Relaxed structures: R-3m YOF(01-12) on Fm-3m LiI(111)

4 cells of YOF(01-12) on 6 of LiI(111), with [20-2-1] along [11-2]; the film is strained by −3.4% and −4.7% in the plane and +4.8% along its normal. The learned potential PET-MAD placed the film on the substrate, for up to three pairs of terminations. DFT then relaxed up to 6 Å on each side of the interface, with the rest of the substrate held and the rest of the film rigid, and the same atoms of each slab alone.

The interface (48 F, 36 I, 36 Li, 48 O and 48 Y atoms), relaxed in r2SCAN+rVV10:
216
Lattice="-6.3323 -3.6559 0 6.3323 -10.9678 0 0 0 53.76" pbc="T T F"
Li 4.164 -7.344 7.371
Li 2.053 -3.688 7.371
Li -0.057 -0.032 7.371
I 0.083 -12.141 8.081
I -2.028 -8.485 8.081
I -4.139 -4.829 8.081
I 4.14 -12.23 8.151
I 2.029 -8.574 8.151
I -0.082 -4.918 8.151
Li 4.114 -9.805 9.736
Li 2.003 -6.149 9.736
Li -0.108 -2.493 9.736
Li 2.184 -13.357 9.931
Li 0.074 -9.701 9.931
Li -2.037 -6.045 9.931
I 4.221 -7.313 11.524
I 2.11 -3.657 11.524
I -0.001 -0.002 11.524
I 2.108 -10.97 11.59
I -0.003 -7.314 11.59
I -2.114 -3.658 11.59
Li 0 -12.187 13.253
Li -2.111 -8.53 13.253
Li 2.111 -8.53 13.253
Li -4.221 -4.875 13.253
Li 0 -4.875 13.253
Li -2.111 -1.219 13.253
I 0 -9.749 14.976
I 4.221 -9.749 14.976
I -2.111 -6.093 14.976
I 2.111 -6.093 14.976
I -4.221 -2.437 14.976
I 0 -2.437 14.976
Li 2.111 -10.968 16.7
Li 0 -7.312 16.7
Li 4.221 -7.312 16.7
Li -2.111 -3.656 16.7
Li 2.111 -3.656 16.7
Li 0 0 16.7
I 0 -12.187 18.423
I -2.111 -8.53 18.423
I 2.111 -8.53 18.423
I -4.221 -4.875 18.423
I 0 -4.875 18.423
I -2.111 -1.219 18.423
Li 0 -9.749 20.147
Li 4.221 -9.749 20.147
Li -2.111 -6.093 20.147
Li 2.111 -6.093 20.147
Li -4.221 -2.437 20.147
Li 0 -2.437 20.147
I -2.114 -10.96 21.832
I 2.116 -10.961 21.829
I 0.009 -0.058 21.849
I -0.02 -7.346 21.884
I -2.074 -3.656 21.869
I 2.096 -3.652 21.865
Li -4.135 -4.865 23.407
Li -0.061 -12.023 23.536
Li 0.11 -4.955 23.503
Li 4.224 -12.113 23.574
Li -2.075 -8.646 23.663
Li 2.149 -8.569 23.772
I 1.971 -13.378 25.116
I 4.402 -9.722 25.218
I -2.281 -6.192 25.288
I 2.17 -6.159 25.256
I 0.081 -9.842 25.417
I -0.162 -2.766 25.64
Li 2.421 -10.968 26.23
Li -0.027 -5.422 26.496
Li -2.718 -3.799 26.509
F 2.984 -10.902 28.082
F -3.192 -7.111 28.343
O -3.177 -3.578 28.331
F -0.027 -8.882 28.444
O -0.076 -5.397 28.351
O -0.048 -12.68 28.476
O 3.084 -7.198 28.476
F -0.002 -1.542 28.47
Y -2.248 -9.098 29.139
Y 0.942 -3.601 29.114
Y 0.904 -10.924 29.205
Y -2.197 -1.803 29.182
Y 4.25 -8.851 29.252
Y 1.093 -7.064 29.316
Y -2.087 -5.259 29.341
Y -5.248 -3.366 29.279
F 5.087 -10.88 29.976
F 2.062 -9.129 30
F -4.291 -5.421 30.016
O 2.173 -12.54 30.107
O -1.073 -10.709 30.114
F -1.165 -7.232 30.053
O 2.089 -5.198 30.103
O -1.038 -3.436 30.097
F 1.064 -10.707 31.639
O 4.148 -9.036 31.607
O 0.989 -7.225 31.595
O -2.187 -5.38 31.62
O -5.368 -3.552 31.57
F -2.063 -1.574 31.644
F -2.103 -8.873 31.652
F 1.066 -3.372 31.658
Y 2.022 -12.719 32.361
Y -1.157 -10.889 32.367
Y 2.018 -5.399 32.358
Y -1.139 -3.579 32.377
Y 5.305 -10.673 32.558
Y 2.151 -8.858 32.563
Y -1.021 -7.035 32.566
Y -4.197 -5.196 32.562
O 0.022 -12.53 33.32
F 3.091 -10.879 33.263
F -0.071 -9.044 33.271
F -3.242 -7.211 33.272
O 3.176 -7.043 33.324
O 0.019 -5.223 33.32
O -3.156 -3.386 33.317
F -0.073 -1.721 33.282
F 2.138 -12.498 34.901
O 5.226 -10.842 34.853
F -1.028 -10.67 34.901
O 2.06 -9.014 34.853
O -1.107 -7.186 34.853
O -4.273 -5.358 34.853
F 2.138 -5.186 34.901
F -1.028 -3.358 34.901
Y -0.077 -12.684 35.603
Y 3.09 -7.2 35.603
Y -0.077 -5.372 35.603
Y -3.243 -3.544 35.603
Y 3.226 -10.659 35.813
Y 0.06 -8.831 35.813
Y -3.106 -7.003 35.813
Y 0.06 -1.519 35.813
F 1.01 -10.844 36.515
F -2.156 -9.017 36.515
F 1.01 -3.533 36.515
F -2.156 -1.705 36.515
O 4.255 -8.844 36.562
O 1.089 -7.016 36.562
O -2.078 -5.188 36.562
O -5.244 -3.36 36.562
F 0.042 -12.474 38.145
O 3.129 -10.817 38.097
O -0.037 -8.989 38.097
O -3.203 -7.161 38.097
F 3.208 -6.99 38.145
F 0.042 -5.162 38.145
F -3.124 -3.334 38.145
O -0.037 -1.678 38.097
Y 4.159 -9.003 38.847
Y 0.993 -7.175 38.847
Y -2.173 -5.347 38.847
Y -5.339 -3.519 38.847
Y 1.13 -10.634 39.058
Y -2.037 -8.806 39.058
Y 1.13 -3.322 39.058
Y -2.037 -1.494 39.058
F 2.08 -12.648 39.759
F -1.086 -10.82 39.759
O 5.324 -10.648 39.807
O 2.158 -8.82 39.807
O -1.008 -6.992 39.807
F 2.08 -5.336 39.759
O -4.174 -5.164 39.807
F -1.086 -3.508 39.759
O 1.037 -10.786 41.342
O -2.129 -8.959 41.342
O 1.037 -3.475 41.342
O -2.129 -1.647 41.342
F 4.291 -8.792 41.389
F 1.125 -6.964 41.389
F -2.041 -5.136 41.389
F -5.207 -3.309 41.389
Y 5.242 -10.807 42.104
Y 2.075 -8.979 42.104
Y -1.091 -7.151 42.104
Y -4.257 -5.323 42.104
Y 2.201 -12.423 42.303
Y -0.965 -10.595 42.303
Y 2.201 -5.111 42.303
Y -0.965 -3.283 42.303
F -0.021 -12.608 43.013
F 3.146 -7.124 43.013
F -0.021 -5.297 43.013
F -3.187 -3.469 43.013
O 3.241 -10.619 43.07
O 0.075 -8.791 43.07
O -3.091 -6.963 43.07
O 0.075 -1.479 43.07
O 2.093 -12.606 44.556
O -1.073 -10.778 44.556
F 5.376 -10.579 44.65
F 2.21 -8.751 44.65
F -0.956 -6.923 44.65
O 2.093 -5.294 44.556
F -4.122 -5.095 44.65
O -1.073 -3.466 44.556
Y 3.143 -10.788 45.385
Y -0.023 -8.96 45.385
Y -3.189 -7.132 45.385
Y -0.023 -1.648 45.385
Y 0.113 -12.38 45.492
Y 3.28 -6.896 45.492
Y 0.113 -5.068 45.492
Y -3.053 -3.24 45.492
O 1.118 -10.638 46.262
O -2.048 -8.81 46.262
O 1.119 -3.326 46.262
O -2.048 -1.498 46.262
F 4.244 -8.881 46.409
F 1.078 -7.053 46.409
F -2.089 -5.225 46.409
F -5.255 -3.397 46.409

The strained slab of R-3m YOF(01-12) alone (48 F, 48 O and 48 Y atoms), relaxed in r2SCAN+rVV10:
144
Lattice="-6.3323 -3.6559 0 6.3323 -10.9678 0 0 0 32" pbc="T T F"
F 3.144 -10.782 6.931
F -0.021 -8.954 6.931
F -3.188 -7.126 6.931
F -0.022 -1.642 6.931
O -0.062 -12.68 7.087
O 3.104 -7.197 7.086
O -0.062 -5.369 7.086
O -3.228 -3.541 7.087
Y 0.943 -10.94 7.852
Y -2.224 -9.112 7.85
Y 0.943 -3.628 7.85
Y -2.224 -1.8 7.852
Y 4.246 -8.874 7.95
Y 1.08 -7.046 7.95
Y -2.086 -5.218 7.95
Y -5.252 -3.39 7.95
F 5.178 -10.916 8.671
F 2.012 -9.088 8.671
F -1.155 -7.26 8.67
F -4.32 -5.433 8.67
O 2.13 -12.54 8.784
O -1.037 -10.712 8.783
O 2.13 -5.228 8.783
O -1.036 -3.4 8.783
F 1.077 -10.706 10.32
O 4.147 -9.045 10.261
F -2.089 -8.878 10.321
O 0.981 -7.217 10.261
O -2.185 -5.389 10.261
O -5.351 -3.561 10.261
F 1.077 -3.394 10.321
F -2.089 -1.566 10.32
Y 2.022 -12.723 11.039
Y -1.145 -10.895 11.039
Y 2.022 -5.411 11.039
Y -1.144 -3.583 11.039
Y 5.312 -10.686 11.229
Y 2.146 -8.858 11.229
Y -1.02 -7.03 11.229
Y -4.186 -5.202 11.229
F 3.095 -10.873 11.941
F -0.07 -9.046 11.941
F -3.237 -7.217 11.941
F -0.071 -1.733 11.941
O 0.018 -12.534 11.991
O 3.184 -7.051 11.991
O 0.018 -5.223 11.991
O -3.148 -3.395 11.991
O 5.228 -10.844 13.524
O 2.062 -9.016 13.524
O -1.104 -7.188 13.524
O -4.27 -5.36 13.524
F 2.141 -12.5 13.572
F -1.025 -10.672 13.572
F 2.141 -5.188 13.572
F -1.025 -3.36 13.572
Y -0.074 -12.686 14.274
Y 3.092 -7.202 14.274
Y -0.074 -5.374 14.274
Y -3.24 -3.546 14.274
Y 3.229 -10.661 14.484
Y 0.063 -8.833 14.484
Y -3.104 -7.005 14.484
Y 0.063 -1.521 14.484
F 1.013 -10.847 15.186
F -2.153 -9.019 15.186
O 4.257 -8.847 15.233
O 1.091 -7.019 15.233
O -2.075 -5.191 15.233
F 1.013 -3.535 15.186
O -5.241 -3.363 15.233
F -2.153 -1.707 15.186
F 0.044 -12.476 16.816
O 3.132 -10.82 16.768
O -0.034 -8.992 16.768
O -3.201 -7.164 16.768
F 3.211 -6.992 16.816
F 0.044 -5.164 16.816
F -3.122 -3.336 16.816
O -0.034 -1.68 16.768
Y 4.162 -9.006 17.518
Y 0.996 -7.178 17.518
Y -2.171 -5.35 17.518
Y -5.337 -3.522 17.518
Y 1.132 -10.637 17.729
Y -2.034 -8.809 17.729
Y 1.132 -3.325 17.729
Y -2.034 -1.497 17.729
F 2.082 -12.65 18.43
F -1.084 -10.822 18.43
F 2.082 -5.339 18.43
F -1.084 -3.511 18.43
O 5.327 -10.65 18.478
O 2.161 -8.822 18.478
O -1.005 -6.994 18.478
O -4.171 -5.166 18.478
O 1.04 -10.789 20.013
O -2.126 -8.961 20.013
O 1.04 -3.477 20.013
O -2.126 -1.649 20.013
F 4.294 -8.795 20.06
F 1.128 -6.967 20.06
F -2.038 -5.139 20.06
F -5.205 -3.311 20.06
Y 5.244 -10.809 20.775
Y 2.078 -8.981 20.775
Y -1.088 -7.153 20.775
Y -4.254 -5.325 20.775
Y 2.204 -12.425 20.974
Y -0.963 -10.597 20.974
Y 2.204 -5.113 20.974
Y -0.963 -3.285 20.974
F -0.018 -12.611 21.684
O 3.244 -10.621 21.741
O 0.078 -8.793 21.741
F 3.148 -7.127 21.684
O -3.088 -6.965 21.741
F -0.018 -5.299 21.684
F -3.184 -3.471 21.684
O 0.078 -1.481 21.741
O 2.095 -12.608 23.227
O -1.071 -10.78 23.227
O 2.095 -5.297 23.227
O -1.071 -3.469 23.227
F 5.379 -10.581 23.321
F 2.213 -8.753 23.321
F -0.954 -6.925 23.321
F -4.12 -5.097 23.321
Y 3.146 -10.79 24.056
Y -0.02 -8.962 24.056
Y -3.186 -7.134 24.056
Y -0.02 -1.65 24.056
Y 0.116 -12.382 24.163
Y 3.282 -6.898 24.163
Y 0.116 -5.071 24.163
Y -3.05 -3.243 24.163
O 1.121 -10.641 24.933
O -2.045 -8.813 24.933
O 1.121 -3.329 24.933
O -2.045 -1.501 24.933
F 4.246 -8.883 25.08
F 1.08 -7.055 25.08
F -2.086 -5.227 25.08
F -5.252 -3.399 25.08

The interface (48 F, 36 I, 36 Li, 48 O and 48 Y atoms), relaxed in r2SCAN+rVV10:
216
Lattice="-6.3323 -3.6559 0 6.3323 -10.9678 0 0 0 56" pbc="T T F"
I 3.728 -12.458 7.326
I 1.617 -8.802 7.326
I -0.494 -5.146 7.326
Li 3.564 -10.111 8.661
Li 1.453 -6.455 8.661
Li -0.657 -2.799 8.661
Li 2.257 -13.313 9.413
Li 0.147 -9.657 9.413
Li -1.964 -6.001 9.413
I -2.096 -10.964 10.577
I -4.207 -7.308 10.577
I -6.317 -3.652 10.577
I 2.115 -10.961 10.94
I 0.004 -7.305 10.94
I -2.107 -3.649 10.94
Li -0.091 -12.235 12.373
Li -2.202 -8.579 12.373
Li -4.313 -4.923 12.373
Li 4.312 -12.126 12.505
Li 2.201 -8.47 12.505
Li 0.091 -4.814 12.505
I 0 -9.749 14.18
I 4.221 -9.749 14.18
I -2.111 -6.093 14.18
I 2.111 -6.093 14.18
I -4.221 -2.437 14.18
I 0 -2.437 14.18
Li 2.111 -10.968 15.904
Li 0 -7.312 15.904
Li 4.221 -7.312 15.904
Li -2.111 -3.656 15.904
Li 2.111 -3.656 15.904
Li 0 0 15.904
I 0 -12.187 17.627
I -2.111 -8.53 17.627
I 2.111 -8.53 17.627
I -4.221 -4.875 17.627
I 0 -4.875 17.627
I -2.111 -1.219 17.627
Li 0 -9.749 19.35
Li 4.221 -9.749 19.35
Li -2.111 -6.093 19.35
Li 2.111 -6.093 19.35
Li -4.221 -2.437 19.35
Li 0 -2.437 19.35
I 2.111 -10.968 21.074
I 0 -7.312 21.074
I 4.221 -7.312 21.074
I -2.111 -3.656 21.074
I 2.111 -3.656 21.074
I 0 0 21.074
Li -0.065 -12.236 22.792
Li 2.296 -8.661 22.786
Li -2.142 -8.548 22.781
Li -4.301 -4.905 22.78
Li -0.025 -4.658 22.775
Li -2.002 -1.163 22.93
I 0.099 -9.691 24.327
I -2.04 -6.02 24.315
I -4.206 -2.442 24.36
I 4.209 -9.805 24.635
I -0.038 -2.434 24.65
I 2.441 -5.909 25.016
Li 0.155 -7.188 25.565
Li 1.934 -11.073 25.962
Li -2.255 -3.752 25.989
Li 0.381 -14.375 26.417
Li -3.273 -7.115 26.741
Li -1.415 -10.178 26.78
I 0.232 -12.037 27.816
I -3.981 -4.742 27.84
I -0.86 -7.733 27.886
F -1.821 -4.919 30.539
F 4.431 -8.557 30.566
F 1.335 -6.744 30.562
F -5.056 -3.048 30.575
O 1.263 -10.455 30.735
O 1.24 -3.197 30.68
O -1.907 -1.325 30.672
O -1.948 -8.688 30.757
Y -0.918 -6.914 31.441
Y -4.075 -5.083 31.384
Y 5.432 -10.557 31.473
Y 2.261 -8.723 31.511
Y 2.401 -12.147 31.572
Y -0.767 -10.327 31.604
Y 2.379 -4.849 31.607
Y -0.772 -3.017 31.565
F 0.158 -12.357 32.296
F 3.329 -6.886 32.346
F 0.151 -5.07 32.3
F -3.006 -3.238 32.253
O 3.461 -10.338 32.412
O 0.269 -8.489 32.41
O -2.896 -6.656 32.378
O 0.296 -1.201 32.373
O 2.303 -12.326 33.874
O -0.86 -10.49 33.894
F 5.573 -10.332 33.933
F -0.783 -6.669 33.947
O 2.296 -4.998 33.889
F -3.935 -4.833 33.941
O -0.869 -3.178 33.868
F 2.388 -8.509 33.951
Y -2.995 -6.846 34.648
Y 0.182 -1.375 34.643
Y 3.345 -10.52 34.664
Y 0.17 -8.681 34.668
Y 3.464 -6.647 34.849
Y 0.292 -4.82 34.847
Y -2.868 -2.997 34.844
Y 0.303 -12.136 34.85
O 1.339 -10.33 35.611
F 4.416 -8.668 35.553
O -1.836 -8.495 35.609
F 1.248 -6.833 35.556
F -1.918 -5.005 35.562
F -5.085 -3.181 35.561
O 1.332 -3.012 35.605
O -1.824 -1.189 35.605
O 0.214 -12.294 37.139
O 3.38 -6.81 37.139
O 0.214 -4.982 37.139
O -2.952 -3.154 37.139
F 3.459 -10.294 37.187
F 0.293 -8.466 37.187
F -2.873 -6.638 37.187
F 0.293 -1.154 37.187
Y 1.244 -10.479 37.889
Y -1.922 -8.652 37.889
Y 1.244 -3.168 37.889
Y -1.922 -1.34 37.889
Y 4.547 -8.454 38.1
Y 1.381 -6.626 38.1
Y -1.785 -4.799 38.1
Y -4.952 -2.971 38.1
O 2.409 -12.124 38.849
F 5.497 -10.468 38.801
O -0.757 -10.296 38.849
F 2.331 -8.64 38.801
F -0.835 -6.812 38.801
F -4.001 -4.984 38.801
O 2.409 -4.812 38.849
O -0.757 -2.984 38.849
F 1.362 -10.269 40.432
O 4.45 -8.613 40.384
F -1.804 -8.441 40.432
O 1.283 -6.785 40.384
O -1.883 -4.957 40.384
O -5.049 -3.129 40.384
F 1.362 -2.958 40.432
F -1.804 -1.13 40.432
Y 2.313 -12.283 41.134
Y -0.853 -10.455 41.134
Y 2.313 -4.971 41.134
Y -0.853 -3.143 41.134
Y 5.616 -10.258 41.344
Y 2.45 -8.43 41.344
Y -0.716 -6.602 41.344
Y -3.882 -4.774 41.344
F 3.4 -10.444 42.046
F 0.234 -8.616 42.046
F -2.932 -6.788 42.046
F 0.234 -1.304 42.046
O 0.312 -12.099 42.093
O 3.479 -6.616 42.093
O 0.312 -4.788 42.093
O -2.854 -2.96 42.093
O 5.524 -10.41 43.629
O 2.358 -8.582 43.629
O -0.808 -6.754 43.629
O -3.975 -4.926 43.629
F 2.446 -12.072 43.675
F -0.72 -10.244 43.675
F 2.446 -4.76 43.675
F -0.72 -2.932 43.675
Y 0.23 -12.259 44.39
Y 3.396 -6.775 44.39
Y 0.23 -4.947 44.39
Y -2.936 -3.119 44.39
Y 3.522 -10.219 44.589
Y 0.355 -8.391 44.589
Y -2.811 -6.563 44.589
Y 0.355 -1.079 44.589
F 1.3 -10.404 45.3
F -1.866 -8.576 45.3
F 1.3 -3.092 45.3
F -1.866 -1.264 45.3
O 4.562 -8.415 45.356
O 1.396 -6.587 45.356
O -1.77 -4.759 45.356
O -4.936 -2.931 45.356
O 3.413 -10.402 46.843
O 0.247 -8.574 46.843
O -2.919 -6.746 46.843
O 0.247 -1.262 46.843
F 0.364 -12.03 46.936
F 3.53 -6.546 46.936
F 0.364 -4.719 46.936
F -2.802 -2.891 46.936
Y 4.464 -8.584 47.672
Y 1.298 -6.755 47.672
Y -1.868 -4.928 47.672
Y -5.035 -3.099 47.672
Y 1.434 -10.176 47.779
Y -1.732 -8.348 47.779
Y 1.434 -2.864 47.779
Y -1.732 -1.036 47.779
O 5.605 -10.262 48.549
O 2.439 -8.434 48.549
O -0.727 -6.606 48.549
O -3.893 -4.778 48.549
F 2.398 -12.16 48.696
F -0.768 -10.332 48.696
F 2.398 -4.848 48.696
F -0.768 -3.021 48.696
